Relaxed structures from a DFT study of F at the Σ5 (310)[001] symmetric tilt grain boundary in fcc Cu

They can include metastable forms and reference structures, such as a clean host or a free molecule. Learned potentials proposed many of the starting structures, and made any amorphous part.

A periodic cell (Cu159F), relaxed in r2SCAN with the first 24 atoms held:
160
Lattice="7.1513 5.6536 0 -7.1513 5.6536 0 0 0 23.2678" pbc="T T T"
Cu 0.894 0.896 0
Cu -4.469 4.713 0
Cu -0.894 4.713 0
Cu 2.682 4.714 0
Cu -2.682 6.549 0
Cu 0.894 6.549 0
Cu 4.47 6.549 0
Cu -0.894 10.367 0
Cu -2.681 3.13 1.147
Cu 0.894 3.131 1.147
Cu -2.682 8.784 1.147
Cu 0.894 8.784 1.147
Cu -0.894 1.404 1.563
Cu -4.469 7.059 1.563
Cu -0.894 7.058 1.563
Cu 2.682 7.058 1.563
Cu -0.894 1.404 21.704
Cu -4.469 7.059 21.704
Cu -0.894 7.058 21.704
Cu 2.682 7.058 21.704
Cu -2.681 3.13 22.12
Cu 0.894 3.131 22.12
Cu -2.682 8.784 22.12
Cu 0.894 8.784 22.12
Cu -6.258 5.36 2.103
Cu -2.681 5.359 2.101
Cu 0.896 5.359 2.102
Cu 4.468 5.359 2.101
Cu -4.468 3.7 2.706
Cu -0.892 3.699 2.707
Cu 2.682 3.701 2.709
Cu -0.893 9.356 2.703
Cu 0.895 1.961 3.293
Cu -2.68 7.616 3.291
Cu 0.896 7.617 3.292
Cu 4.469 7.615 3.293
Cu -4.468 5.942 3.829
Cu -0.89 5.94 3.831
Cu 2.683 5.942 3.833
Cu 6.256 5.942 3.832
Cu 0.897 4.249 4.397
Cu -2.68 4.251 4.393
Cu 4.47 4.252 4.396
Cu 0.899 9.907 4.394
Cu -0.891 2.556 4.974
Cu 2.686 2.554 4.978
Cu -0.891 8.21 4.969
Cu 2.683 8.208 4.979
Cu 0.898 0.86 5.542
Cu -2.678 6.509 5.538
Cu 0.896 6.508 5.542
Cu 4.466 6.514 5.55
Cu -4.464 4.828 6.099
Cu -0.886 4.822 6.098
Cu 2.682 4.825 6.102
Cu -0.89 10.485 6.093
Cu -2.681 3.134 6.665
Cu 0.901 3.132 6.672
Cu -2.677 8.782 6.663
Cu 0.89 8.787 6.658
Cu -0.887 1.442 7.24
Cu -4.465 7.082 7.249
Cu -0.892 7.088 7.24
Cu 2.68 7.084 7.256
Cu -6.252 5.392 7.804
Cu -2.676 5.398 7.808
Cu 0.894 5.402 7.828
Cu 4.471 5.39 7.807
Cu -4.468 3.725 8.354
Cu -0.884 3.717 8.358
Cu 2.691 3.72 8.361
Cu -0.896 9.368 8.36
Cu 0.911 1.973 8.939
Cu 4.472 7.633 8.92
Cu -2.655 7.656 8.919
Cu 0.897 7.684 8.889
Cu -4.431 5.971 9.548
Cu -0.935 5.954 9.518
Cu 6.253 5.965 9.497
Cu 2.681 5.966 9.556
Cu -2.674 4.269 10.084
Cu 0.902 4.257 10.093
Cu 4.52 4.256 10.07
Cu 0.877 9.976 10.062
Cu -0.891 2.512 10.489
Cu 2.73 2.524 10.488
Cu 2.707 8.193 10.486
F -0.263 7.619 10.767
Cu 0.944 0.974 11.617
Cu -4.504 4.712 11.636
Cu -0.894 4.719 11.642
Cu 2.744 4.697 11.632
Cu 4.418 6.63 11.626
Cu -0.898 10.569 11.64
Cu -2.812 6.483 11.752
Cu 1.081 6.433 11.882
Cu -0.958 8.223 12.588
Cu -0.895 2.491 12.787
Cu 2.696 2.51 12.791
Cu 2.704 8.185 12.798
Cu -2.677 4.245 13.206
Cu 0.907 4.227 13.197
Cu 4.499 4.253 13.202
Cu 0.869 9.906 13.185
Cu -4.482 5.932 13.746
Cu 2.711 5.938 13.745
Cu -0.894 5.961 13.714
Cu 6.258 5.948 13.791
Cu 0.9 1.957 14.348
Cu -2.646 7.598 14.296
Cu 0.865 7.612 14.29
Cu 4.48 7.614 14.362
Cu -4.479 3.693 14.93
Cu -0.887 3.697 14.924
Cu 2.695 3.69 14.927
Cu -0.89 9.31 14.871
Cu -6.26 5.364 15.469
Cu -2.678 5.369 15.465
Cu 0.896 5.375 15.455
Cu 4.474 5.367 15.474
Cu -0.887 1.415 16.045
Cu -4.456 7.061 16.017
Cu -0.889 7.051 16.024
Cu 2.673 7.064 16.018
Cu -2.682 3.111 16.611
Cu 0.902 3.112 16.607
Cu -2.67 8.75 16.592
Cu 0.886 8.751 16.593
Cu -4.474 4.806 17.175
Cu -0.89 4.805 17.174
Cu 2.686 4.807 17.171
Cu -0.893 10.448 17.157
Cu 0.9 0.842 17.727
Cu -2.68 6.491 17.727
Cu 0.897 6.491 17.726
Cu 4.47 6.497 17.727
Cu -0.891 2.543 18.298
Cu 2.688 2.539 18.291
Cu -0.892 8.189 18.292
Cu 2.678 8.193 18.292
Cu -2.683 4.239 18.876
Cu 0.898 4.239 18.877
Cu 4.472 4.237 18.869
Cu 0.891 9.891 18.871
Cu -4.469 5.93 19.439
Cu -0.893 5.929 19.439
Cu 2.683 5.931 19.437
Cu 6.259 5.93 19.429
Cu 0.896 1.955 19.976
Cu -2.681 7.607 19.975
Cu 0.894 7.607 19.976
Cu 4.469 7.609 19.977
Cu -4.471 3.695 20.56
Cu -0.894 3.695 20.562
Cu 2.683 3.694 20.56
Cu -0.894 9.347 20.559
Cu -6.258 5.357 21.164
Cu -2.681 5.357 21.168
Cu 0.896 5.357 21.167
Cu 4.473 5.357 21.163

A slab (Cu160F), relaxed in r2SCAN with the first 24 atoms held:
161
Lattice="7.1513 5.6536 0 -7.1513 5.6536 0 0 0 35.08" pbc="T T F"
Cu -0.896 1.426 16.55
Cu -4.472 7.081 16.55
Cu -0.896 7.08 16.55
Cu 2.679 7.08 16.55
Cu -2.684 3.153 16.962
Cu 0.891 3.153 16.962
Cu -2.684 8.807 16.962
Cu 0.891 8.807 16.962
Cu 0.891 0.918 18.105
Cu -4.472 4.739 18.09
Cu -0.896 4.739 18.09
Cu 2.679 4.74 18.09
Cu -2.684 6.572 18.105
Cu 0.891 6.572 18.105
Cu 4.467 6.572 18.105
Cu -0.896 10.393 18.09
Cu -2.684 3.146 19.253
Cu 0.891 3.147 19.253
Cu -2.684 8.8 19.253
Cu 0.891 8.8 19.253
Cu -0.896 1.416 19.671
Cu -4.472 7.071 19.671
Cu -0.896 7.07 19.671
Cu 2.679 7.07 19.671
Cu -4.466 4.874 6.496
Cu -0.89 4.874 6.495
Cu 2.686 4.874 6.495
Cu -0.89 10.528 6.495
Cu 0.898 0.874 6.999
Cu -2.678 6.528 6.999
Cu 0.898 6.528 6.998
Cu 4.474 6.528 6.999
Cu -0.89 2.561 7.475
Cu 2.686 2.561 7.476
Cu -0.89 8.214 7.475
Cu 2.686 8.214 7.476
Cu -2.677 4.227 8.011
Cu 0.898 4.228 8.01
Cu 4.473 4.227 8.011
Cu 0.898 9.88 8.011
Cu -4.466 5.982 8.635
Cu -0.891 5.982 8.634
Cu 2.685 5.982 8.634
Cu 6.261 5.982 8.634
Cu 0.897 2.028 9.192
Cu -2.679 7.682 9.192
Cu 0.897 7.682 9.191
Cu 4.473 7.682 9.191
Cu -4.467 3.71 9.749
Cu -0.891 3.71 9.749
Cu 2.684 3.71 9.749
Cu -0.892 9.364 9.749
Cu -6.256 5.393 10.311
Cu -2.679 5.393 10.311
Cu 0.896 5.393 10.31
Cu 4.472 5.393 10.311
Cu -0.892 1.437 10.882
Cu -4.468 7.09 10.883
Cu -0.892 7.09 10.882
Cu 2.684 7.09 10.882
Cu -2.68 3.133 11.452
Cu 0.895 3.133 11.453
Cu -2.68 8.787 11.453
Cu 0.895 8.786 11.452
Cu -4.468 4.828 12.016
Cu -0.892 4.827 12.017
Cu 2.684 4.828 12.017
Cu -0.893 10.481 12.017
Cu 0.895 0.863 12.577
Cu -2.68 6.516 12.578
Cu 0.895 6.516 12.578
Cu 4.471 6.516 12.577
Cu -0.894 2.562 13.144
Cu 2.682 2.563 13.144
Cu -0.893 8.216 13.144
Cu 2.682 8.216 13.143
Cu -2.683 4.261 13.717
Cu 0.893 4.261 13.719
Cu 4.469 4.261 13.718
Cu 0.893 9.915 13.717
Cu -4.471 5.954 14.284
Cu -0.896 5.954 14.284
Cu 2.68 5.954 14.284
Cu 6.256 5.954 14.284
Cu 0.892 1.977 14.824
Cu -2.683 7.631 14.824
Cu 0.892 7.631 14.824
Cu 4.467 7.631 14.824
Cu -4.472 3.717 15.403
Cu -0.897 3.718 15.403
Cu 2.68 3.718 15.404
Cu -0.896 9.371 15.403
Cu -6.258 5.379 16.005
Cu -2.684 5.379 16.005
Cu 0.892 5.379 16.006
Cu 4.468 5.379 16.006
Cu -6.259 5.372 20.2
Cu -2.685 5.373 20.2
Cu 0.891 5.373 20.198
Cu 4.467 5.373 20.198
Cu -4.472 3.71 20.804
Cu -0.897 3.712 20.803
Cu 2.68 3.711 20.808
Cu -0.896 9.366 20.802
Cu 0.894 1.969 21.394
Cu -2.684 7.622 21.393
Cu 0.893 7.624 21.393
Cu 4.468 7.623 21.392
Cu -4.47 5.943 21.932
Cu -0.896 5.944 21.933
Cu 2.682 5.944 21.933
Cu 6.259 5.945 21.932
Cu -2.683 4.254 22.489
Cu 0.892 4.257 22.485
Cu 4.472 4.256 22.485
Cu 0.894 9.908 22.489
Cu -0.892 2.559 23.067
Cu 2.682 2.555 23.075
Cu -0.896 8.213 23.067
Cu 2.681 8.21 23.07
Cu 0.899 0.856 23.642
Cu -2.689 6.51 23.641
Cu 0.89 6.513 23.634
Cu 4.472 6.514 23.634
Cu -4.471 4.817 24.194
Cu -0.905 4.821 24.199
Cu 2.681 4.823 24.197
Cu -0.884 10.474 24.2
Cu -2.686 3.125 24.764
Cu 0.9 3.133 24.752
Cu -2.689 8.786 24.753
Cu 0.897 8.778 24.763
Cu -0.887 1.439 25.326
Cu -0.901 7.093 25.326
Cu 2.683 7.094 25.34
Cu -4.47 7.082 25.361
Cu -6.233 5.412 25.915
Cu -2.706 5.411 25.915
Cu 0.894 5.413 25.878
Cu 4.471 5.413 25.878
Cu -0.894 3.71 26.436
Cu -0.891 9.363 26.436
Cu -4.468 3.72 26.458
Cu 2.683 3.712 26.467
Cu 0.904 1.986 27.029
Cu -2.688 7.639 27.03
Cu 0.894 7.595 27.067
Cu 4.475 7.595 27.067
Cu -0.908 5.946 27.584
Cu 2.683 5.933 27.612
Cu 6.275 5.946 27.585
Cu -4.468 5.903 27.725
Cu -2.649 4.214 28.085
Cu 0.883 4.278 28.068
Cu 4.485 4.278 28.068
Cu 0.866 9.868 28.084
Cu -0.872 2.583 28.571
Cu -0.911 8.236 28.571
Cu 2.684 8.24 28.58
Cu 2.683 2.672 28.657
F -4.463 6.664 29.581

A slab (Cu159F), relaxed in r2SCAN with the first 24 atoms held:
160
Lattice="7.1513 5.6536 0 -7.1513 5.6536 0 0 0 35.08" pbc="T T F"
Cu -0.896 1.426 16.55
Cu -4.472 7.081 16.55
Cu -0.896 7.08 16.55
Cu 2.679 7.08 16.55
Cu -2.684 3.153 16.962
Cu 0.891 3.153 16.962
Cu -2.684 8.807 16.962
Cu 0.891 8.807 16.962
Cu 0.891 0.918 18.105
Cu -4.472 4.739 18.09
Cu -0.896 4.739 18.09
Cu 2.679 4.74 18.09
Cu -2.684 6.572 18.105
Cu 0.891 6.572 18.105
Cu 4.467 6.572 18.105
Cu -0.896 10.393 18.09
Cu -2.684 3.146 19.253
Cu 0.891 3.147 19.253
Cu -2.684 8.8 19.253
Cu 0.891 8.8 19.253
Cu -0.896 1.416 19.671
Cu -4.472 7.071 19.671
Cu -0.896 7.07 19.671
Cu 2.679 7.07 19.671
F 4.466 5.305 5.378
Cu 2.754 4.838 6.438
Cu -0.972 10.502 6.45
Cu -0.859 4.88 6.511
Cu 0.863 0.881 7.022
Cu -2.656 6.53 7.028
Cu 0.927 6.519 7.011
Cu 4.464 6.662 6.972
Cu 2.697 2.538 7.512
Cu -0.87 2.603 7.507
Cu -0.878 8.214 7.501
Cu 2.65 8.239 7.547
Cu -2.699 4.24 8.001
Cu 0.966 4.235 7.982
Cu 0.86 9.912 7.979
Cu 4.469 4.218 8.122
Cu -4.475 5.923 8.561
Cu -0.88 5.968 8.637
Cu 2.706 5.97 8.624
Cu 6.241 5.976 8.616
Cu 0.909 2.017 9.194
Cu -2.687 7.649 9.205
Cu 0.894 7.684 9.201
Cu 4.475 7.689 9.175
Cu -4.486 3.728 9.734
Cu -0.868 3.718 9.748
Cu 2.68 3.71 9.774
Cu -0.891 9.362 9.768
Cu -6.257 5.395 10.307
Cu -2.685 5.379 10.305
Cu 0.904 5.398 10.314
Cu 4.473 5.412 10.334
Cu -0.889 1.44 10.877
Cu -4.469 7.076 10.876
Cu -0.893 7.083 10.881
Cu 2.685 7.097 10.886
Cu -2.681 3.132 11.437
Cu 0.9 3.13 11.452
Cu -2.682 8.784 11.455
Cu 0.896 8.788 11.455
Cu -4.469 4.822 12.014
Cu -0.891 4.825 12.017
Cu 2.684 4.833 12.024
Cu -0.891 10.484 12.02
Cu 0.897 0.862 12.577
Cu -2.682 6.512 12.572
Cu 0.894 6.519 12.58
Cu 4.474 6.522 12.587
Cu -0.892 2.564 13.139
Cu 2.683 2.56 13.145
Cu -0.894 8.216 13.143
Cu 2.684 8.218 13.144
Cu -2.681 4.258 13.716
Cu 0.895 4.261 13.717
Cu 4.469 4.261 13.719
Cu 0.893 9.914 13.719
Cu -4.47 5.952 14.281
Cu -0.897 5.954 14.283
Cu 2.68 5.955 14.286
Cu 6.259 5.955 14.284
Cu 0.892 1.977 14.825
Cu -2.684 7.63 14.823
Cu 0.892 7.632 14.825
Cu 4.469 7.633 14.825
Cu -4.472 3.718 15.406
Cu -0.895 3.717 15.403
Cu 2.68 3.718 15.405
Cu -0.897 9.372 15.405
Cu -6.258 5.38 16.006
Cu -2.684 5.379 16.004
Cu 0.89 5.379 16.004
Cu 4.468 5.381 16.005
Cu -6.261 5.373 20.2
Cu -2.685 5.373 20.2
Cu 0.891 5.374 20.2
Cu 4.466 5.374 20.2
Cu -4.473 3.714 20.801
Cu -0.897 3.714 20.801
Cu 2.679 3.714 20.801
Cu -0.897 9.368 20.801
Cu 0.892 1.97 21.392
Cu -2.683 7.624 21.393
Cu 0.892 7.624 21.393
Cu 4.468 7.625 21.393
Cu -4.47 5.945 21.933
Cu -0.895 5.945 21.933
Cu 2.681 5.945 21.933
Cu 6.257 5.945 21.932
Cu -2.682 4.256 22.489
Cu 0.893 4.256 22.489
Cu 4.469 4.256 22.489
Cu 0.893 9.91 22.489
Cu -0.894 2.561 23.067
Cu 2.681 2.562 23.066
Cu -0.894 8.215 23.066
Cu 2.682 8.215 23.067
Cu 0.893 0.861 23.637
Cu -2.683 6.514 23.638
Cu 0.893 6.515 23.637
Cu 4.469 6.515 23.637
Cu -4.471 4.823 24.197
Cu -0.895 4.823 24.198
Cu 2.68 4.823 24.197
Cu -0.895 10.477 24.197
Cu -2.682 3.128 24.764
Cu 0.893 3.129 24.764
Cu -2.683 8.782 24.763
Cu 0.893 8.782 24.764
Cu -0.894 1.443 25.334
Cu -4.47 7.097 25.333
Cu -0.894 7.096 25.333
Cu 2.681 7.096 25.334
Cu -6.258 5.414 25.893
Cu -2.682 5.413 25.894
Cu 0.893 5.414 25.893
Cu 4.469 5.414 25.894
Cu -4.469 3.714 26.444
Cu -0.893 3.714 26.445
Cu 2.683 3.714 26.444
Cu -0.893 9.368 26.444
Cu 0.895 1.96 27.069
Cu -2.68 7.613 27.068
Cu 0.895 7.613 27.068
Cu 4.471 7.614 27.068
Cu -4.469 5.947 27.608
Cu -0.893 5.947 27.609
Cu 2.683 5.947 27.608
Cu 6.258 5.947 27.609
Cu -2.68 4.258 28.082
Cu 0.896 4.258 28.081
Cu 4.472 4.258 28.081
Cu 0.895 9.912 28.081
Cu -0.893 2.606 28.584
Cu 2.683 2.605 28.583
Cu -0.892 8.259 28.582
Cu 2.683 8.259 28.582

A slab (Cu159F), relaxed in r2SCAN with the first 24 atoms held:
160
Lattice="7.1513 5.6536 0 -7.1513 5.6536 0 0 0 35.08" pbc="T T F"
Cu -0.896 1.426 16.55
Cu -4.472 7.081 16.55
Cu -0.896 7.08 16.55
Cu 2.679 7.08 16.55
Cu -2.684 3.153 16.962
Cu 0.891 3.153 16.962
Cu -2.684 8.807 16.962
Cu 0.891 8.807 16.962
Cu 0.891 0.918 18.105
Cu -4.472 4.739 18.09
Cu -0.896 4.739 18.09
Cu 2.679 4.74 18.09
Cu -2.684 6.572 18.105
Cu 0.891 6.572 18.105
Cu 4.467 6.572 18.105
Cu -0.896 10.393 18.09
Cu -2.684 3.146 19.253
Cu 0.891 3.147 19.253
Cu -2.684 8.8 19.253
Cu 0.891 8.8 19.253
Cu -0.896 1.416 19.671
Cu -4.472 7.071 19.671
Cu -0.896 7.07 19.671
Cu 2.679 7.07 19.671
Cu -4.466 4.876 6.492
Cu -0.891 4.876 6.492
Cu 2.684 4.876 6.492
Cu -0.891 10.53 6.492
Cu 0.897 0.876 6.996
Cu -2.679 6.529 6.995
Cu 0.897 6.53 6.995
Cu 4.472 6.53 6.995
Cu -0.891 2.563 7.472
Cu 2.684 2.563 7.472
Cu -0.891 8.217 7.472
Cu 2.685 8.217 7.471
Cu -2.679 4.229 8.008
Cu 0.896 4.23 8.008
Cu 4.472 4.229 8.007
Cu 0.897 9.883 8.007
Cu -4.467 5.984 8.631
Cu -0.892 5.984 8.631
Cu 2.684 5.984 8.631
Cu 6.259 5.984 8.631
Cu 0.896 2.03 9.189
Cu -2.68 7.684 9.188
Cu 0.896 7.684 9.188
Cu 4.471 7.683 9.189
Cu -4.468 3.712 9.746
Cu -0.893 3.712 9.747
Cu 2.683 3.712 9.746
Cu -0.893 9.366 9.746
Cu -6.256 5.395 10.308
Cu -2.681 5.394 10.308
Cu 0.895 5.395 10.308
Cu 4.471 5.395 10.308
Cu -0.893 1.438 10.88
Cu -4.468 7.092 10.88
Cu -0.893 7.092 10.88
Cu 2.683 7.092 10.88
Cu -2.681 3.134 11.451
Cu 0.895 3.135 11.451
Cu -2.681 8.788 11.451
Cu 0.894 8.788 11.451
Cu -4.469 4.829 12.015
Cu -0.893 4.829 12.015
Cu 2.683 4.829 12.015
Cu -0.893 10.482 12.015
Cu 0.895 0.864 12.575
Cu -2.682 6.517 12.575
Cu 0.894 6.517 12.575
Cu 4.47 6.517 12.575
Cu -0.894 2.563 13.141
Cu 2.682 2.563 13.142
Cu -0.894 8.217 13.142
Cu 2.682 8.216 13.141
Cu -2.683 4.262 13.716
Cu 0.893 4.262 13.717
Cu 4.468 4.262 13.717
Cu 0.893 9.915 13.717
Cu -4.472 5.955 14.283
Cu -0.896 5.955 14.283
Cu 2.679 5.955 14.283
Cu 6.255 5.955 14.283
Cu 0.892 1.978 14.823
Cu -2.684 7.631 14.823
Cu 0.892 7.631 14.823
Cu 4.467 7.631 14.823
Cu -4.472 3.717 15.402
Cu -0.897 3.717 15.402
Cu 2.68 3.718 15.402
Cu -0.896 9.372 15.402
Cu -6.259 5.379 16.004
Cu -2.684 5.379 16.005
Cu 0.892 5.379 16.005
Cu 4.468 5.38 16.004
Cu -6.262 5.374 20.2
Cu -2.684 5.373 20.202
Cu 0.893 5.373 20.2
Cu 4.467 5.375 20.201
Cu -4.471 3.712 20.805
Cu -0.897 3.711 20.807
Cu 2.679 3.713 20.802
Cu -0.894 9.367 20.801
Cu 0.892 1.97 21.394
Cu -2.683 7.624 21.393
Cu 0.893 7.623 21.394
Cu 4.469 7.622 21.397
Cu -4.472 5.946 21.932
Cu -0.892 5.946 21.933
Cu 2.684 5.945 21.941
Cu 6.256 5.945 21.94
Cu -2.682 4.258 22.492
Cu 0.894 4.257 22.488
Cu 4.47 4.26 22.482
Cu 0.894 9.909 22.488
Cu -0.894 2.555 23.071
Cu 2.68 2.564 23.066
Cu -0.892 8.219 23.065
Cu 2.682 8.21 23.071
Cu 0.891 0.861 23.643
Cu -2.682 6.516 23.635
Cu 0.896 6.516 23.642
Cu 4.468 6.513 23.657
Cu -4.475 4.82 24.195
Cu -0.888 4.82 24.195
Cu 2.68 4.826 24.204
Cu -0.894 10.48 24.203
Cu -2.683 8.803 24.743
Cu -2.682 3.121 24.757
Cu 0.893 3.126 24.764
Cu 0.895 8.783 24.763
Cu -4.481 7.095 25.32
Cu -0.882 7.095 25.32
Cu -0.88 1.445 25.357
Cu 2.668 7.1 25.356
Cu -6.257 5.417 25.901
Cu -2.68 5.385 25.875
Cu 0.895 5.415 25.9
Cu 4.47 5.389 25.934
Cu -4.475 3.708 26.441
Cu -0.884 3.707 26.441
Cu 2.71 3.715 26.454
Cu -0.919 9.369 26.453
Cu -2.679 7.611 26.924
Cu 0.985 1.977 27.135
Cu 0.808 7.631 27.133
Cu 4.472 7.605 27.058
Cu -4.443 5.938 27.594
Cu -0.915 5.938 27.593
Cu 2.656 5.957 27.573
Cu 6.285 5.957 27.575
Cu -2.679 4.236 28.067
Cu 0.916 4.242 28.069
Cu 0.877 9.897 28.068
Cu -0.89 2.597 28.57
Cu 2.855 2.67 28.626
Cu -1.06 8.321 28.624
Cu 2.682 8.251 28.57
F -2.677 8.44 29.688

A slab (Cu159F), relaxed in r2SCAN with the first 24 atoms held:
160
Lattice="7.1513 5.6536 0 -7.1513 5.6536 0 0 0 35.08" pbc="T T F"
Cu -0.896 1.426 16.55
Cu -4.472 7.081 16.55
Cu -0.896 7.08 16.55
Cu 2.679 7.08 16.55
Cu -2.684 3.153 16.962
Cu 0.891 3.153 16.962
Cu -2.684 8.807 16.962
Cu 0.891 8.807 16.962
Cu 0.891 0.918 18.105
Cu -4.472 4.739 18.09
Cu -0.896 4.739 18.09
Cu 2.679 4.74 18.09
Cu -2.684 6.572 18.105
Cu 0.891 6.572 18.105
Cu 4.467 6.572 18.105
Cu -0.896 10.393 18.09
Cu -2.684 3.146 19.253
Cu 0.891 3.147 19.253
Cu -2.684 8.8 19.253
Cu 0.891 8.8 19.253
Cu -0.896 1.416 19.671
Cu -4.472 7.071 19.671
Cu -0.896 7.07 19.671
Cu 2.679 7.07 19.671
F -0.131 7.6 5.701
Cu -0.925 4.805 6.492
Cu 2.729 4.827 6.491
Cu -4.483 4.856 6.507
Cu -0.888 10.601 6.486
Cu 0.951 6.491 6.886
Cu 0.918 0.893 7.007
Cu -2.718 6.487 7.013
Cu 4.453 6.538 7.008
Cu -0.931 8.25 7.403
Cu -0.891 2.546 7.486
Cu 2.702 2.559 7.496
Cu 2.694 8.228 7.511
Cu -2.682 4.221 8.027
Cu 0.902 4.235 7.999
Cu 4.488 4.244 8.03
Cu 0.892 9.913 8.044
Cu -0.879 5.971 8.619
Cu 2.653 5.977 8.613
Cu 6.261 5.988 8.642
Cu -4.471 5.979 8.653
Cu 0.902 2.036 9.2
Cu -2.655 7.677 9.177
Cu 0.882 7.668 9.162
Cu 4.467 7.673 9.206
Cu -0.888 9.348 9.72
Cu -4.477 3.706 9.758
Cu -0.89 3.704 9.752
Cu 2.689 3.709 9.755
Cu -6.261 5.4 10.328
Cu -2.677 5.39 10.316
Cu 0.892 5.389 10.31
Cu 4.462 5.396 10.312
Cu -0.892 1.435 10.887
Cu -4.458 7.092 10.883
Cu -0.889 7.084 10.879
Cu 2.673 7.085 10.879
Cu -2.675 8.784 11.45
Cu 0.889 8.782 11.446
Cu -2.685 3.132 11.453
Cu 0.897 3.134 11.456
Cu -4.472 4.826 12.021
Cu -0.892 4.825 12.017
Cu 2.683 4.827 12.018
Cu -0.898 10.475 12.005
Cu 0.896 0.867 12.582
Cu -2.679 6.515 12.578
Cu 0.893 6.513 12.578
Cu 4.469 6.517 12.578
Cu -0.895 2.562 13.142
Cu 2.684 2.562 13.144
Cu -0.892 8.215 13.142
Cu 2.679 8.213 13.141
Cu -2.684 4.26 13.718
Cu 0.893 4.26 13.721
Cu 4.47 4.26 13.716
Cu 0.89 9.915 13.715
Cu -4.471 5.954 14.284
Cu -0.895 5.952 14.286
Cu 2.68 5.953 14.284
Cu 6.256 5.952 14.279
Cu 0.891 1.977 14.827
Cu -2.683 7.631 14.823
Cu 0.892 7.631 14.823
Cu 4.466 7.63 14.825
Cu -4.473 3.717 15.401
Cu -0.897 3.715 15.403
Cu 2.68 3.717 15.404
Cu -0.897 9.37 15.404
Cu -6.259 5.378 16.006
Cu -2.684 5.379 16.005
Cu 0.892 5.379 16.006
Cu 4.469 5.379 16.005
Cu -6.261 5.373 20.2
Cu -2.686 5.373 20.199
Cu 0.894 5.373 20.199
Cu 4.467 5.373 20.2
Cu -4.473 3.713 20.802
Cu -0.896 3.715 20.8
Cu 2.68 3.713 20.803
Cu -0.897 9.364 20.807
Cu 0.892 1.971 21.395
Cu -2.683 7.624 21.393
Cu 0.893 7.624 21.392
Cu 4.468 7.624 21.394
Cu -4.471 5.946 21.933
Cu -0.893 5.945 21.929
Cu 2.682 5.946 21.935
Cu 6.258 5.944 21.933
Cu -2.684 4.259 22.487
Cu 0.896 4.259 22.488
Cu 4.471 4.256 22.492
Cu 0.893 9.909 22.491
Cu -0.894 2.566 23.063
Cu 2.684 2.562 23.067
Cu -0.894 8.211 23.073
Cu 2.68 8.215 23.068
Cu 0.893 0.86 23.638
Cu -2.68 6.516 23.637
Cu 0.891 6.517 23.637
Cu 4.47 6.514 23.638
Cu -4.472 4.825 24.2
Cu -0.895 4.828 24.194
Cu 2.683 4.825 24.2
Cu -0.895 10.471 24.202
Cu -2.684 3.134 24.759
Cu 0.895 3.134 24.76
Cu -2.676 8.782 24.768
Cu 0.887 8.783 24.768
Cu -0.894 1.445 25.32
Cu -4.471 7.098 25.331
Cu -0.894 7.107 25.348
Cu 2.682 7.098 25.331
Cu -6.265 5.408 25.892
Cu -2.683 5.422 25.892
Cu 0.895 5.422 25.892
Cu 4.478 5.408 25.892
Cu -4.469 3.715 26.441
Cu -0.892 3.704 26.433
Cu 2.683 3.715 26.441
Cu -0.893 9.332 26.51
Cu 0.89 1.956 27.056
Cu -2.649 7.635 27.076
Cu 0.865 7.636 27.076
Cu 4.477 7.61 27.056
Cu -0.893 5.933 27.559
Cu 6.259 5.941 27.59
Cu -4.446 5.962 27.601
Cu 2.661 5.963 27.601
Cu -2.672 4.258 28.073
Cu 0.887 4.258 28.074
Cu 4.452 4.278 28.058
Cu 0.915 9.932 28.058
Cu -0.892 2.598 28.576
Cu 2.667 2.608 28.564
Cu 2.699 8.262 28.564
